Relaxed structures: PtZn on amorphous SiO2

The learned potential PET-MAD made the oxide and the electrode by melting and quenching. DFT then relaxed the atoms toward forces of 0.1 eV/Å.

A periodic stack of oxide and electrode (O68Pt40Si34Zn40), relaxed in r2SCAN:
182
Lattice="10.5 0 0 0 10.5 0 0 0 25.0424" pbc="T T T"
Si 6.361 4.4 0.243
O 8.76 2.189 0.426
Si 3.606 5.527 0.39
O 2.763 4.181 0.78
O 5.126 5.241 0.798
O 5.17 9.355 0.828
Si 0.105 6.696 0.855
O 8.985 6.855 0.902
O 7.759 9.557 0.913
Si 3.829 10.301 0.851
O 0.398 5.107 0.963
O 0.71 2.432 1.24
O 3.161 6.816 1.23
O 2.539 9.4 1.192
O 7.522 4.572 1.371
Si 1.341 3.924 1.505
Si 9.715 1.945 1.709
O 3.953 0.954 2.005
Si 8.152 5.94 1.951
O 0.855 7.561 2.029
Si 2.421 8.013 2
O 9.567 0.39 2.245
Si 8.079 10.184 2.363
O 7.12 0.968 2.595
O 6.967 6.804 2.629
O 9.236 2.942 2.891
O 9.297 5.662 3.05
O 1.442 4.001 3.122
O 5.427 2.843 3.252
Si 4.229 1.692 3.426
O 3.188 8.354 3.411
O 7.715 9.129 3.559
Si 6.565 1.797 3.851
O 3.274 5.864 3.922
Si 7.077 7.67 3.993
O 2.864 2.091 4.171
Si 3.911 7.309 4.434
O 5.297 0.847 4.461
Si 9.237 2.988 4.51
Si 1.655 3.137 4.483
Si 9.458 5.937 4.626
O 5.514 7.623 4.569
O 7.788 2.232 4.836
O 0.235 2.413 4.897
O 0.529 6.326 4.891
O 8.224 6.98 4.962
Si 2.085 5.842 5.115
O 9.123 4.446 5.23
O 2.033 4.283 5.586
O 2.946 7.125 5.83
Zn 5.194 0.809 6.612
Zn 1.946 8.327 7.45
Zn 6.462 3.591 7.599
Zn 8.264 9.66 7.67
Pt 3.067 0.049 7.754
Zn 1.74 2.178 7.923
Zn 8.802 5.546 7.884
Pt 10.026 7.777 8.05
Pt 5.605 9.297 8.055
Pt 4.282 2.507 8.177
Pt 0.428 10.378 8.185
Pt 6.997 1.244 8.514
Zn 9.492 1.83 8.787
Zn 4.924 6.918 8.775
Pt 0.348 4.138 8.858
Pt 7.466 7.52 8.902
Pt 1.682 6.493 9.207
Pt 8.081 3.779 9.498
Zn 2.809 4.258 9.568
Pt 5.335 4.603 9.571
Zn 4.649 0.49 9.703
Pt 3.35 8.674 9.76
Pt 8.897 10.009 10.116
Zn 0.714 8.706 10.209
Pt 9.449 6.169 10.292
Pt 1.081 1.844 10.364
Zn 6.469 9.264 10.486
Zn 6.409 2.245 10.913
Zn 6.605 6.354 10.991
Pt 3.787 2.488 11.125
Pt 3.807 6.354 11.165
Zn 2.732 0.179 11.439
Pt 8.968 1.87 11.407
Zn 10.478 3.927 11.428
Zn 1.232 6.24 11.637
Zn 8.759 8.084 11.853
Pt 5.207 0.186 12.18
Pt 0.272 10.256 12.198
Zn 8.056 4.015 12.311
Pt 5.548 4.361 12.264
Pt 2.327 8.397 12.353
Zn 2.982 4.451 12.737
Pt 6.199 8.231 12.768
Pt 8.172 10.333 12.946
Pt 1.694 2.267 12.956
Pt 9.643 5.881 13.065
Pt 6.645 2.097 13.563
Zn 7.131 6.036 13.699
Zn 4.07 1.973 13.84
Zn 9.924 1.633 13.898
Pt 4.495 6.381 13.887
Zn 0.114 8.299 13.91
Zn 4.103 8.966 14.003
Pt 1.748 6.364 14.144
Zn 1.797 10.36 14.237
Zn 0.505 4.081 14.334
Pt 8.149 8.274 14.644
Zn 5.644 4.184 14.771
Pt 8.469 3.634 14.948
Pt 6.235 10.237 14.867
Pt 2.969 4.203 15.335
Zn 9.249 6.067 15.492
Zn 8.24 1.069 15.564
Pt 1.317 1.995 15.764
Pt 3.78 0.272 15.87
Pt 10.187 10.006 15.868
Pt 2.533 8.282 16.118
Pt 6.638 6.485 16.213
Zn 5.875 1.858 16.261
Zn 4.103 6.242 16.448
Zn 5.175 8.578 16.424
Zn 1.494 5.936 16.679
Zn 10.273 3.653 16.866
Zn 3.413 2.439 17.136
Zn 8.524 8.156 17.087
Pt 5.324 4.098 17.182
Zn 1.715 0.025 17.277
Zn 7.765 4.489 17.355
Zn 0.478 8.214 17.582
Pt 9.802 5.989 17.869
O 7.266 9.392 19.186
O 9.143 0.778 19.467
O 1.543 1.04 19.626
O 6.381 6.539 19.7
O 6.701 1.569 19.924
O 4.141 1.793 19.903
Si 7.686 0.286 20.031
Si 6.818 8.054 20.083
O 1.199 4.945 20.154
Si 0.003 1.149 20.256
O 5.555 4.02 20.405
Si 5.485 2.402 20.605
Si 2.801 1.348 20.676
O 10.352 2.679 20.84
Si 6.222 5.418 20.916
Si 1.08 3.677 21.234
O 5.78 8.774 21.173
O 7.985 7.898 21.259
O 0.114 0.014 21.381
Si 1.414 5.998 21.421
O 2.912 6.565 21.397
O 2.323 2.673 21.489
O 7.677 4.967 21.515
O 7.71 10.421 21.646
O 3.152 0.134 21.684
O 0.466 7.257 21.773
O 5.348 6.199 22.057
O 5.335 2.116 22.223
Si 7.117 8.977 22.158
O 1.117 4.75 22.483
Si 3.951 6.827 22.607
O 7.719 2.194 23.044
Si 8.277 5.062 23.022
Si 0.058 10.299 22.957
O 3.784 8.404 23.065
Si 3.05 9.864 23.108
O 8.961 6.473 23.244
Si 10.155 7.506 23.162
O 9.577 9.037 23.264
O 9.367 3.927 23.497
O 1.48 9.751 23.458
O 10.168 1.239 23.582
Si 6.219 1.956 23.568
O 6.799 8.631 23.699
Si 9.067 2.384 23.89
O 3.526 5.902 23.868
O 6.977 5.054 23.963
O 6.251 0.508 24.232
O 3.622 0.282 24.347
O 0.606 7.24 24.457
O 5.849 2.935 24.816
Si 6.494 9.611 24.961

A periodic stack of oxide and electrode (O68Pt40Si34Zn40), relaxed in r2SCAN:
182
Lattice="10.5 0 0 0 10.5 0 0 0 26.9245" pbc="T T T"
O 6.593 7.163 0.069
O 4.94 5.069 0.36
Si 3.208 8.199 0.433
Si 4.822 3.509 0.769
O 9.012 3.67 0.789
O 6.343 2.959 0.86
Si 10.417 4.495 0.929
Si 5.562 6.399 1.046
O 6.964 9.609 1.121
O 1.238 3.595 1.191
O 4.342 7.429 1.292
O 2.483 9.247 1.407
Si 7.796 2.933 1.594
O 8.222 1.388 1.738
O 2.082 1.3 1.937
O 3.839 3.36 2.057
Si 2.277 2.878 2.201
O 10.215 5.479 2.191
Si 7.765 10.432 2.262
O 6.401 5.958 2.359
O 9.072 9.565 2.606
Si 2.287 10.332 2.572
O 7.53 3.642 3.033
O 1.032 9.863 3.455
O 6.831 0.153 3.556
Si 7.06 5.1 3.572
O 3.55 10.457 3.578
O 1.907 3.272 3.718
Si 9.984 5.997 3.702
O 10.345 7.552 3.714
Si 10.138 9.127 3.733
O 8.419 5.799 4.126
O 4.525 7.204 4.214
O 5.882 4.954 4.7
O 0.543 5.291 4.707
O 10.239 1.604 4.836
Si 1.761 4.269 4.979
Si 6.507 0.077 5.139
Si 4.581 5.825 5.133
Si 3.631 0.177 5.189
O 3.199 5.003 5.223
O 9.582 9.55 5.194
O 5.103 0.848 5.453
Si 4.857 8.157 5.529
O 6.245 8.992 5.482
O 2.349 0.984 5.714
Si 9.379 0.542 5.781
O 7.776 0.724 5.948
O 3.663 9.189 5.851
Si 0.949 1.74 5.989
O 1.332 3.298 6.221
O 4.864 6.79 6.487
O 10.444 0.869 7.032
Zn 1.139 6.975 8.38
Zn 4.162 7.122 8.543
Pt 2.448 9.008 9.065
Zn 4.006 3.348 9.199
Zn 0.328 10.494 9.181
Zn 1.323 3.406 9.345
Zn 7.761 3.893 9.326
Zn 4.71 10.224 9.348
Pt 5.687 5.277 9.629
Pt 10.11 5.283 9.613
Zn 7.95 9.595 9.64
Pt 2.59 1.228 9.677
Pt 2.711 5.463 9.741
Zn 7.959 6.572 9.714
Pt 5.95 1.91 9.777
Pt 9.627 2.311 9.794
Pt 5.97 8.078 10.008
Pt 10.04 8.093 9.975
Zn 1.856 7.549 11.013
Zn 7.743 1.733 11.485
Zn 4.423 6.358 11.504
Pt 9.572 10.391 11.47
Zn 0.883 1.971 11.565
Pt 3.881 9.067 11.559
Zn 1.615 10.082 11.633
Zn 4.248 1.196 11.696
Pt 2.894 3.501 11.694
Zn 5.547 3.579 11.704
Zn 9.193 4.165 11.694
Pt 8.047 8.086 11.924
Zn 6.355 9.997 11.858
Zn 1.031 5.362 11.976
Pt 7.115 5.518 12.289
Pt 0.26 8.235 12.905
Pt 9.578 2.091 13.251
Pt 2.757 6.984 13.307
Pt 5.575 7.72 13.349
Pt 2.314 1.327 13.547
Pt 4.689 5.027 13.747
Zn 7.486 3.494 13.803
Zn 8.986 6.651 13.821
Pt 7.231 0.86 13.852
Pt 4.736 10.237 13.853
Pt 4.716 2.42 13.966
Pt 10.168 4.503 14.033
Zn 2.229 4.226 14.062
Zn 2.155 9.324 14.203
Zn 9.823 10.332 14.159
Zn 7.653 8.897 14.364
Zn 6.711 6.089 14.969
Pt 1.014 6.543 15.203
Zn 0.618 2.06 15.262
Zn 4.094 6.98 15.454
Pt 9.785 8.404 15.751
Pt 6.195 3.728 15.906
Zn 5.711 1.113 15.982
Pt 5.739 8.887 15.996
Zn 3.695 3.876 16.095
Pt 3.26 10.492 16.137
Pt 8.886 3.134 16.192
Pt 8.933 5.79 16.331
Pt 8.241 0.019 16.518
Pt 1.173 4.121 16.513
Pt 0.577 0.062 16.803
Zn 1.971 8.348 16.86
Zn 7.836 7.999 17.225
Pt 5.88 6.454 17.359
Zn 2.181 2.1 17.518
Pt 2.94 6 17.479
Zn 0.414 6.407 17.687
Pt 7.033 2.075 18.042
Zn 7.453 4.579 18.027
Zn 9.512 1.57 18.06
Pt 4.185 8.505 18.214
Zn 6.237 10.115 18.245
Pt 4.859 4.088 18.395
Pt 4.372 1.353 18.49
Zn 2.471 10.235 18.579
Zn 4.445 6.345 19.474
O 10.246 7.468 19.691
Zn 5.773 2.603 20.145
O 0.572 2.102 20.398
O 0.086 4.863 20.578
O 1.356 9.87 20.647
Si 0.296 8.593 20.815
Si 10.078 6.348 20.947
Si 1.278 0.912 21.305
Si 0.003 3.387 21.253
O 9.44 9.292 21.371
O 8.97 3.069 21.598
O 8.585 6.253 21.582
O 2.607 1.644 21.915
O 0.567 7.326 21.873
O 6.407 2.781 22.147
O 3.451 6.924 22.248
O 6.247 7.406 22.346
O 8.095 0.661 22.476
Si 7.947 2.238 22.496
O 0.267 0.681 22.573
O 0.861 3.452 22.637
Si 9.426 10.273 22.649
O 3.301 4.302 22.672
Si 7.534 6.511 22.791
Si 2.388 2.962 22.884
Si 4.787 7.494 23.05
O 6.867 5.145 23.323
Si 3.228 5.75 23.422
Si 6.481 3.638 23.606
O 4.572 8.988 23.607
O 7.848 2.83 24.028
O 8.307 7.181 24.033
O 9.434 9.544 24.06
O 4.569 6.321 24.218
O 2.715 2.456 24.382
O 5.212 3.345 24.508
O 1.997 5.721 24.472
O 4.678 0.754 24.872
Si 9.292 8.158 24.859
O 0.24 7.513 25.05
Si 4.842 9.666 25.05
Si 4.153 2.249 25.083
O 6.354 9.344 25.509
Si 1.179 6.394 25.716
O 3.823 9.063 26.137
O 8.685 8.507 26.313
O 0.242 5.319 26.491
O 4.012 2.611 26.628
Si 7.141 8.662 26.748
O 2.178 7.1 26.77

A periodic stack of oxide and electrode (O68Pt40Si34Zn40), relaxed in r2SCAN:
182
Lattice="10.5 0 0 0 10.5 0 0 0 27.7396" pbc="T T T"
O 5.556 2.491 0.108
O 8.501 9.334 0.758
Si 9.882 8.488 0.871
O 3.481 1.255 1.114
Si 7.026 9.897 1.059
O 0.364 9.551 1.548
Si 6.141 2.343 1.603
O 6.921 0.926 1.693
O 10.093 7.13 1.765
O 6.767 3.796 2.118
O 6.494 8.777 2.075
O 1.265 1.277 2.248
O 4.456 5.386 2.406
O 2.249 6.996 2.362
Si 2.833 1.626 2.579
Si 0.312 0.11 2.739
O 4.858 2.619 2.679
Si 0.712 6.612 2.838
Si 5.385 4.183 2.972
O 0.669 5.005 3.048
Si 3.621 6.601 3.147
O 9.35 0.708 3.199
O 2.442 3.078 3.275
O 4.64 7.814 3.456
Si 6.156 8.37 3.571
O 3.405 0.546 3.674
Si 1.114 3.741 3.967
O 0.906 9.907 4.066
O 10.242 2.911 4.236
O 0.352 7.266 4.273
O 7.14 7.284 4.317
Si 9.261 1.652 4.542
O 5.582 4.488 4.527
O 6.358 9.714 4.464
O 3.121 6.143 4.596
O 7.707 2.072 4.896
Si 3.685 0.537 5.275
O 4.824 1.729 5.398
O 1.685 4.139 5.449
Si 0.78 10.321 5.622
O 9.976 0.804 5.758
Si 6.379 1.96 5.888
Si 2.531 5.435 5.903
Si 7.5 7.133 5.922
Si 0.201 7.375 5.875
O 2.198 0.57 5.995
O 4.42 9.772 6.033
Si 5.563 4.705 6.129
Si 6.055 9.719 6.075
O 9.11 7.014 6.17
O 0.499 8.906 6.393
O 6.629 5.871 6.479
O 1.392 6.441 6.542
O 6.687 0.583 6.725
O 6.216 3.339 6.73
O 3.997 5.016 6.652
O 6.81 8.424 6.675
Zn 8.151 1.278 8.839
Zn 3.839 4.931 8.996
Zn 4.581 1.629 9.135
Zn 2.333 0.435 9.22
Zn 3.739 7.519 9.193
Zn 0.141 9.076 9.29
Zn 0.182 3.851 9.428
Zn 7.162 5.337 9.425
Zn 6.497 8.173 9.533
Pt 8.785 7.173 9.69
Pt 10.491 1.25 9.799
Pt 2.488 2.995 9.943
Pt 4.65 9.815 9.943
Pt 1.836 5.85 10.09
Pt 8.332 3.282 10.287
Pt 5.481 3.597 10.292
Pt 8.437 9.778 10.279
Pt 2.237 8.78 10.636
Pt 6.547 1.142 10.838
Pt 5.222 6.266 10.839
Zn 9.476 5.252 11.261
Pt 0.149 7.444 11.696
Zn 0.121 10.007 11.732
Pt 2.333 0.804 11.756
Zn 0.662 2.73 11.84
Zn 3.358 4.471 11.86
Zn 8.007 7.96 12.036
Zn 5.138 8.517 11.997
Zn 4.469 2.139 12.143
Zn 6.927 4.445 12.246
Zn 2.893 6.941 12.326
Zn 8.534 0.714 12.582
Pt 1.038 5.107 12.786
Pt 9.099 3.309 13.159
Pt 4.335 10.419 13.341
Pt 6.229 6.699 13.436
Pt 6.644 2.034 13.507
Pt 1.92 9.053 13.461
Pt 9.006 6.204 13.608
Pt 6.868 9.549 13.733
Pt 0.35 0.996 13.818
Pt 2.412 2.815 13.905
Pt 4.891 4.231 13.883
Pt 9.567 9.032 13.913
Zn 4.2 8.063 14.497
Zn 0.662 7.085 14.561
Zn 7.43 4.707 14.842
Pt 2.93 5.887 14.782
Zn 4.563 1.79 15.03
Zn 0.403 4.198 15.016
Zn 2.587 0.075 15.328
Pt 7.495 7.676 15.641
Zn 7.058 0.946 15.712
Zn 9.536 0.197 15.833
Pt 8.902 2.733 15.863
Zn 5.307 6.079 15.921
Pt 5.077 9.923 15.997
Zn 1.093 1.985 16.093
Zn 3.382 3.815 16.107
Pt 2.207 8.062 16.298
Pt 5.971 3.415 16.373
Pt 9.399 5.861 16.366
Zn 10.051 8.325 16.853
Zn 1.341 5.938 17.286
Pt 3.56 1.495 17.493
Pt 7.809 9.638 17.476
Pt 1.099 10.293 17.472
Pt 0.249 3.785 17.664
Zn 8.116 4.265 17.888
Pt 5.545 8.019 17.854
Zn 3.421 9.423 18.017
Pt 7.452 1.832 18.132
Zn 7.799 6.938 18.087
Zn 3.528 6.601 18.2
Pt 5.773 5.342 18.363
Zn 5.64 0.167 18.469
Pt 2.924 4.153 18.494
Zn 9.565 0.63 18.616
Zn 1.495 1.968 18.845
Zn 5.186 2.905 18.81
O 9.837 9.825 20.366
O 2.274 8.972 20.876
O 7.842 8.217 21.176
Si 0.83 9.664 21.158
O 1.212 0.733 21.347
O 5.069 8.766 21.419
O 3.473 6.75 21.57
Si 8.996 9.248 21.687
O 6.046 6.314 21.832
Si 3.502 8.354 21.759
Si 6.402 7.906 21.898
O 1.783 3.082 22.261
O 10.489 8.848 22.347
Si 4.586 5.94 22.444
O 4.061 4.421 22.485
Si 1.304 1.607 22.683
O 8.264 10.179 22.815
Si 2.624 4.116 23.179
O 3.231 8.664 23.342
O 1.755 5.457 23.521
O 6.651 8.291 23.464
O 10.457 1.524 23.643
O 2.209 0.842 23.839
O 4.596 6.538 23.971
Si 7.521 9.491 24.11
O 2.907 3.402 24.596
Si 3.782 7.794 24.616
O 0.134 7.129 24.826
Si 0.899 0.871 24.853
O 6.509 10.451 24.942
Si 1.398 6.116 24.978
O 8.641 8.867 25.1
O 0.51 9.902 25.377
O 2.596 7.099 25.477
Si 10.153 8.513 25.55
O 4.601 8.754 25.62
O 1.073 2.033 25.987
Si 2.025 3.375 25.952
O 1.245 4.821 26
Si 5.368 10.106 26.066
O 4.289 0.806 26.32
O 3.105 3.154 27.128
O 10.264 8.116 27.106
Si 4.072 1.91 27.5
O 6.135 9.859 27.466
